Relaxed structures from a DFT study of an O vacancy near the interface of amorphous HfO2 on amorphous InGaZn4O7

They can include metastable forms and reference structures, such as a clean host or a free molecule. Learned potentials proposed many of the starting structures, and made any amorphous part.

A periodic cell (Ga11Hf40In11O156Zn44), relaxed in HSE06:
262
Lattice="11 0 0 0 11 0 0 0 26.5684" pbc="T T T"
O 4.388 8.597 0.116
O 10.936 7.098 0.541
O 2.945 6.462 0.64
In 1.466 2.503 0.846
O 6.763 8.949 0.914
O 9.709 9.481 0.877
Zn 7.337 7.085 1.107
Zn 0.149 10.777 1.051
O 6.161 5.532 1.312
Zn 5.899 1.772 1.422
Zn 2.863 8.359 1.433
O 1.867 9.961 1.444
O 1.274 4.464 1.459
O 5.155 10.96 1.5
In 7.975 10.488 1.57
O 10.863 1.572 2.018
Zn 4.417 6.026 1.971
Zn 3.315 0.059 2.157
Zn 10.164 7.903 2.183
O 7.823 1.415 2.272
O 2.623 1.862 2.466
Zn 5.525 9.136 2.503
O 5.398 3.21 2.581
O 8.885 4.109 2.693
Zn 6.905 4.359 2.708
Ga 9.298 2.349 2.763
O 8.425 7.228 2.782
O 4.213 7.802 2.875
Zn 1.474 5.167 3.202
O 3.455 5.408 3.601
O 7.034 9.946 3.572
Zn 0.985 1.841 3.716
In 3.739 3.203 3.731
O 0.112 6.5 3.661
O 10.252 9.164 3.923
O 3.968 10.586 4.014
In 9.036 5.692 4.128
Zn 5.766 0.2 4.424
O 1.727 3.523 4.424
Zn 8.203 8.664 4.423
O 9.957 1.877 4.499
O 7.081 4.88 4.626
Ga 3.598 7.029 4.619
O 2.179 8.356 4.586
Zn 10.131 10.94 4.722
Ga 0.397 7.945 4.78
O 5.018 2.079 5.045
O 1.266 0.304 5.096
Ga 2.727 10.031 5.179
Zn 6.366 3.369 5.513
O 8.278 7.188 5.669
O 5.039 7.394 5.704
Zn 1.048 4.683 5.898
O 10.042 4.957 5.863
Zn 9.568 3.056 6.103
Zn 6.513 6.154 6.084
O 8.877 10.428 6.103
O 2.384 6.09 6.218
O 5.987 10.845 6.409
O 0.084 7.941 6.586
Ga 1.191 1.349 6.651
O 7.768 2.425 6.743
Zn 4.677 1.333 6.787
Zn 5.299 8.957 6.84
Ga 7.665 0.514 6.947
O 0.474 2.998 6.925
O 5.358 4.518 6.906
O 3.267 9.501 6.9
In 9.457 6.569 7.324
Zn 10.165 9.582 7.34
O 2.857 1.126 7.396
Zn 3.71 5.337 7.481
Zn 2.008 7.69 7.555
O 0.098 0.31 7.707
O 7.624 5.554 8
O 6.252 8.348 8.443
O 5.235 2.057 8.526
In 6.576 3.697 8.451
Ga 2.675 10.478 8.5
Zn 0.642 3.914 8.718
O 10.675 5.597 8.741
O 9.343 8.417 8.72
O 7.68 0.275 8.755
O 3.482 6.892 8.774
O 2.599 4.178 8.934
O 1.46 9.118 8.87
Zn 3.318 2.392 9.229
Ga 0.257 0.952 9.435
Zn 5.748 0.552 9.617
In 6.747 6.513 9.623
O 4.193 10.275 9.644
Zn 4.545 8.328 9.694
O 2.055 0.824 9.817
O 10.682 2.618 9.812
In 7.671 9.377 9.829
O 5.364 4.959 10.08
In 10.859 8.956 10.223
Zn 8.281 1.389 10.435
O 7.38 3.158 10.418
O 10.114 10.918 10.373
In 3.308 5.578 10.453
Ga 10.293 5.95 10.479
O 8.451 6.128 10.884
O 6.25 8.059 10.95
O 6.927 0.047 11.108
O 4.06 2.153 11.07
O 0.509 7.192 11.053
Zn 5.581 3.393 11.389
O 3.733 7.412 11.533
O 8.972 8.906 11.48
In 3.351 0.08 11.561
Zn 8.46 4.296 11.652
O 10.49 4.601 11.734
Zn 10.79 2.661 11.765
O 1.612 9.97 11.997
Zn 2.015 8.092 12.092
O 2.475 4.786 12.209
Zn 9.476 10.654 12.237
O 9.115 1.638 12.31
Zn 2.812 2.835 12.458
Zn 8.261 7.43 12.514
Ga 5.166 8.034 12.576
O 4.76 9.841 12.634
O 1.066 1.953 12.984
Zn 6.444 10.812 12.96
Zn 0.713 5.452 13.061
O 5.175 3.913 13.236
O 6.497 7.023 13.415
O 3.728 1.012 13.497
O 8.195 4.13 13.575
O 1.444 7.208 13.72
Zn 1.069 10.905 13.711
O 6.61 1.586 13.872
Ga 8.31 2.298 13.885
O 9.491 6.724 13.902
O 10.219 9.995 13.882
Zn 6.453 5.103 13.969
Zn 3.453 5.149 14.146
Zn 10.757 8.126 14.309
O 7.211 9.559 14.287
O 2.949 3.222 14.502
O 10.959 4.335 14.638
Zn 4.098 10.306 14.602
Hf 4.843 2.244 14.684
O 4.522 8.213 14.673
O 2.218 9.704 14.914
Hf 1.103 2.702 14.995
O 9.365 1.571 15.212
Hf 9.275 5.286 15.318
Hf 2.602 7.735 15.371
Hf 8.778 10.303 15.391
Hf 6.53 7.853 15.501
O 1.025 0.843 15.577
O 7.247 5.906 15.626
O 4.804 0.671 16.032
O 5.067 3.767 16.091
O 0.679 7.824 16.13
O 8.481 8.354 16.144
O 8.187 3.777 16.234
O 7.582 0.438 16.566
O 10.329 9.941 16.578
O 1.787 3.337 16.829
Hf 1.356 10.276 16.876
O 5.278 6.519 16.971
O 5.874 9.06 17.008
O 9.796 6.01 17.139
Hf 8.742 2.083 17.221
Hf 3.396 4.572 17.206
O 2.915 8.752 17.171
Hf 6.593 4.705 17.368
Hf 10.146 8.007 17.461
Hf 5.864 0.044 17.667
O 1.956 0.713 18.076
O 10.228 3.487 18.071
Hf 4.465 7.904 18.175
O 10.154 0.998 18.277
O 7.231 2.843 18.321
O 2.926 6.205 18.258
Hf 0.891 2.293 18.52
O 4.878 4.253 18.541
O 0.379 9.37 18.624
O 7.654 5.802 18.741
O 8.791 8.641 18.923
O 7.481 0.257 19.027
O 4.726 9.865 18.951
O 5.086 1.47 19.216
O 2.337 3.784 19.195
Hf 9.532 5.09 19.183
O 0.293 6.845 19.323
Hf 9.349 10.59 19.57
O 5.63 7.411 19.822
Hf 4.179 3.192 20.124
Hf 1.825 5.653 20.085
Hf 7.195 1.964 20.316
Hf 7.66 7.677 20.286
O 8.639 3.616 20.374
Hf 1.067 8.745 20.366
O 0.629 1.982 20.517
Hf 4.349 10.941 20.549
O 2.755 7.537 20.584
O 2.39 10.283 20.567
O 10.942 4.656 20.708
O 8.977 1.108 20.837
O 8.975 6.381 20.919
O 10.869 10.315 21.043
O 5.891 3.389 21.116
O 3.324 1.63 21.193
O 3.549 4.967 21.185
O 8.343 9.496 21.28
O 6.147 0.495 21.429
Hf 10.003 2.719 21.565
Hf 4.689 7.361 21.662
Hf 1.569 0.682 21.843
O 4.706 9.418 21.884
O 6.704 7.962 22.149
O 10.946 7.967 22.06
O 1.39 5.928 22.298
Hf 10.209 5.879 22.461
O 5.732 5.863 22.633
O 7.844 2.515 22.661
Hf 6.584 10.019 22.716
Hf 9.876 9.837 22.843
O 10.833 1.143 22.932
O 1.734 3.252 22.973
Hf 6.54 4.052 22.974
O 1.618 9.708 23.008
Hf 2.952 4.676 23.142
O 10.292 3.932 23.18
O 3.549 7.252 23.344
O 8.264 5.473 23.427
Hf 1.521 7.692 23.463
O 8.277 10.865 23.548
O 4.613 3.471 23.626
O 2.339 0.979 23.785
O 8.825 8.252 23.779
Hf 7.099 7.061 24.092
O 5.726 0.575 24.223
Hf 0.54 2.449 24.485
O 10.943 6.706 24.467
O 6.047 8.871 24.491
Hf 7.75 1.483 24.645
O 10.772 9.649 24.734
Hf 4.054 1.869 24.849
Zn 9.136 4.114 24.883
O 2.439 5.67 24.851
O 7.177 3.558 24.959
Hf 1.833 10.416 25.009
O 9.537 2.083 25.088
O 5.584 6.098 25.241
O 2.142 8.395 25.271
Hf 3.897 7.145 25.463
O 2.396 2.886 25.596
Hf 9.837 8.083 25.642
O 3.663 0.007 25.737
O 10.985 4.09 25.721
O 8.177 6.987 25.902
O 0.808 0.871 26.043
Hf 5.555 10.164 26.059
O 7.287 0.354 26.299
Zn 5.902 4.385 26.26
O 5.114 2.579 26.361
Hf 1.08 5.628 26.398

A periodic cell (Ga11Hf40In11O156Zn44, charge +1, net moment 1 μB), relaxed in HSE06:
262
Lattice="11 0 0 0 11 0 0 0 26.5684" pbc="T T T"
O 4.393 8.6 0.122
O 10.939 7.099 0.537
O 2.954 6.463 0.64
In 1.472 2.5 0.858
O 6.769 8.954 0.918
O 9.714 9.482 0.874
Zn 7.34 7.09 1.109
Zn 0.154 10.778 1.056
O 6.165 5.536 1.308
Zn 5.902 1.778 1.431
Zn 2.868 8.36 1.436
O 1.875 9.964 1.44
O 1.281 4.463 1.468
O 5.159 10.965 1.504
In 7.983 10.491 1.573
O 10.868 1.569 2.023
Zn 4.421 6.021 1.971
Zn 3.32 0.058 2.166
Zn 10.169 7.902 2.183
O 7.825 1.418 2.271
O 2.627 1.86 2.477
Zn 5.53 9.14 2.507
O 5.4 3.219 2.583
O 8.893 4.11 2.687
Zn 6.914 4.361 2.7
Ga 9.302 2.35 2.761
O 8.43 7.227 2.783
O 4.22 7.803 2.873
Zn 1.477 5.167 3.212
O 3.458 5.412 3.605
O 7.041 9.947 3.576
Zn 0.986 1.842 3.725
In 3.74 3.205 3.734
O 0.114 6.501 3.663
O 10.253 9.165 3.925
O 3.975 10.578 4.021
In 9.046 5.687 4.126
Zn 5.772 0.2 4.426
O 1.73 3.523 4.433
Zn 8.204 8.648 4.407
O 9.957 1.877 4.5
O 7.091 4.878 4.62
Ga 3.606 7.04 4.605
O 2.181 8.355 4.59
Zn 10.127 10.941 4.72
Ga 0.398 7.947 4.782
O 5.02 2.076 5.047
O 1.273 0.306 5.104
Ga 2.728 10.03 5.182
Zn 6.367 3.369 5.499
O 8.281 7.185 5.671
O 5.036 7.393 5.706
Zn 1.05 4.675 5.906
O 10.046 4.954 5.869
Zn 9.568 3.052 6.1
Zn 6.519 6.157 6.066
O 8.888 10.445 6.119
O 2.376 6.088 6.229
O 5.989 10.845 6.417
O 0.085 7.942 6.59
Ga 1.197 1.34 6.66
Zn 4.674 1.33 6.787
O 7.766 2.429 6.752
Zn 5.307 8.96 6.828
O 0.466 2.982 6.932
O 5.375 4.525 6.897
O 3.26 9.502 6.908
Ga 7.665 0.518 6.955
In 9.465 6.561 7.321
Zn 10.157 9.573 7.341
O 2.861 1.13 7.424
Zn 3.723 5.337 7.449
Zn 2.006 7.684 7.546
O 0.146 0.267 7.73
O 7.647 5.542 8.015
In 6.597 3.688 8.431
O 6.274 8.345 8.428
O 5.243 2.057 8.525
Ga 2.663 10.463 8.509
Zn 0.64 3.906 8.716
O 10.701 5.609 8.75
O 9.351 8.408 8.733
O 7.688 0.272 8.765
O 3.505 6.897 8.766
O 2.603 4.168 8.912
O 1.488 9.076 8.915
Zn 3.32 2.38 9.213
Ga 0.261 0.936 9.447
Zn 5.743 0.545 9.606
In 6.745 6.51 9.614
Zn 4.559 8.327 9.66
O 4.192 10.264 9.654
O 2.056 0.804 9.847
O 10.678 2.603 9.806
In 7.669 9.37 9.826
O 5.367 4.954 10.07
In 10.862 8.936 10.23
Zn 8.264 1.375 10.439
O 7.373 3.147 10.418
In 3.315 5.571 10.403
O 10.132 10.899 10.396
Ga 10.281 5.944 10.477
O 8.44 6.13 10.887
O 6.201 8.065 10.931
O 6.903 0.036 11.108
O 4.057 2.145 11.068
O 0.464 7.185 11.138
Zn 5.57 3.385 11.358
O 8.95 8.901 11.486
In 3.349 0.057 11.558
Zn 8.44 4.289 11.634
O 3.725 7.335 11.606
O 10.462 4.578 11.72
Zn 10.751 2.64 11.755
O 1.631 9.931 12.045
O 2.421 4.75 12.126
Zn 2.014 8.049 12.137
Zn 9.472 10.634 12.246
O 9.089 1.61 12.318
Zn 2.746 2.778 12.407
Zn 8.296 7.415 12.523
Ga 5.171 8.033 12.575
O 4.742 9.848 12.688
O 1.031 1.947 12.982
Zn 6.443 10.827 12.96
Zn 0.609 5.462 13.06
O 5.167 3.994 13.211
O 6.532 7.042 13.411
O 3.671 1.06 13.504
O 8.201 4.124 13.565
Zn 1.055 10.902 13.709
O 6.563 1.635 13.848
Zn 3.521 5.101 13.765
O 1.522 7.099 13.791
Ga 8.291 2.295 13.886
Zn 6.509 5.122 13.947
O 9.552 6.682 13.887
O 10.225 9.963 13.89
Zn 10.776 8.103 14.328
O 7.181 9.58 14.295
O 2.924 3.33 14.479
Zn 4.102 10.347 14.6
Hf 4.811 2.273 14.682
O 10.947 4.316 14.655
O 4.503 8.111 14.65
O 2.25 9.705 14.933
Hf 1.102 2.703 14.988
O 9.345 1.553 15.203
Hf 9.275 5.275 15.346
Hf 2.61 7.803 15.419
Hf 8.764 10.307 15.382
Hf 6.52 7.847 15.506
O 1.025 0.829 15.553
O 7.254 5.903 15.627
O 4.786 0.703 16.018
O 5.02 3.794 16.091
O 0.667 7.892 16.138
O 8.478 8.345 16.122
O 8.173 3.764 16.225
O 7.556 0.443 16.546
O 10.287 9.97 16.606
O 1.771 3.299 16.828
Hf 1.32 10.296 16.898
O 5.275 6.542 16.954
O 5.838 9.081 16.979
O 9.811 6.022 17.142
Hf 8.726 2.069 17.224
O 2.897 8.784 17.22
Hf 3.38 4.497 17.29
Hf 6.588 4.699 17.369
Hf 10.12 8.024 17.472
Hf 5.858 0.063 17.669
O 10.22 3.495 18.05
O 1.939 0.722 18.081
O 2.898 6.197 18.18
Hf 4.469 7.913 18.19
O 10.152 1.013 18.283
O 7.216 2.845 18.313
Hf 0.864 2.295 18.536
O 4.885 4.243 18.572
O 0.332 9.401 18.647
O 7.65 5.781 18.719
O 8.757 8.647 18.908
O 7.494 0.277 19.004
O 4.757 9.864 18.961
O 5.077 1.471 19.216
O 2.359 3.786 19.173
Hf 9.521 5.078 19.186
O 0.316 6.881 19.331
Hf 9.358 10.583 19.575
O 5.643 7.41 19.818
Hf 1.819 5.663 20.088
Hf 4.184 3.184 20.17
Hf 7.202 1.961 20.319
Hf 7.663 7.694 20.307
O 8.648 3.606 20.361
Hf 1.072 8.745 20.366
O 0.635 1.991 20.529
O 2.786 7.537 20.529
O 2.395 10.285 20.554
Hf 4.35 10.939 20.554
O 10.955 4.663 20.688
O 8.98 1.102 20.839
O 8.979 6.383 20.908
O 5.904 3.388 21.123
O 10.88 10.323 21.052
O 3.329 1.626 21.214
O 3.544 4.965 21.179
O 8.358 9.495 21.27
O 6.153 0.496 21.423
Hf 9.999 2.714 21.581
Hf 4.692 7.37 21.663
Hf 1.57 0.672 21.853
O 4.701 9.425 21.892
O 10.951 7.981 22.06
O 6.701 7.981 22.157
O 1.397 5.949 22.281
Hf 10.211 5.892 22.463
O 5.736 5.868 22.618
O 7.86 2.527 22.654
Hf 6.57 10.039 22.74
Hf 9.874 9.844 22.846
O 10.837 1.153 22.934
O 1.744 3.278 22.991
Hf 6.553 4.064 22.98
O 1.643 9.714 23.008
Hf 2.964 4.699 23.149
O 10.297 3.949 23.173
O 3.545 7.247 23.335
O 8.265 5.486 23.42
Hf 1.517 7.702 23.475
O 8.277 10.876 23.544
O 4.619 3.482 23.626
O 2.332 0.993 23.792
O 8.822 8.264 23.781
Hf 7.1 7.07 24.097
O 5.734 0.574 24.215
Hf 0.555 2.455 24.493
O 10.935 6.711 24.457
O 6.037 8.872 24.498
Hf 7.758 1.49 24.655
O 10.787 9.643 24.724
Hf 4.058 1.882 24.852
Zn 9.149 4.122 24.885
O 2.433 5.687 24.852
O 7.19 3.566 24.957
Hf 1.843 10.424 25.017
O 9.546 2.089 25.083
O 5.584 6.096 25.23
O 2.153 8.402 25.275
Hf 3.902 7.153 25.465
O 2.408 2.891 25.612
Hf 9.839 8.088 25.645
O 3.673 0.017 25.736
O 10.994 4.094 25.721
O 8.178 6.992 25.901
O 0.812 0.874 26.047
Hf 5.558 10.169 26.071
O 7.297 0.353 26.296
Zn 5.911 4.389 26.26
O 5.135 2.577 26.356
Hf 1.088 5.626 26.41
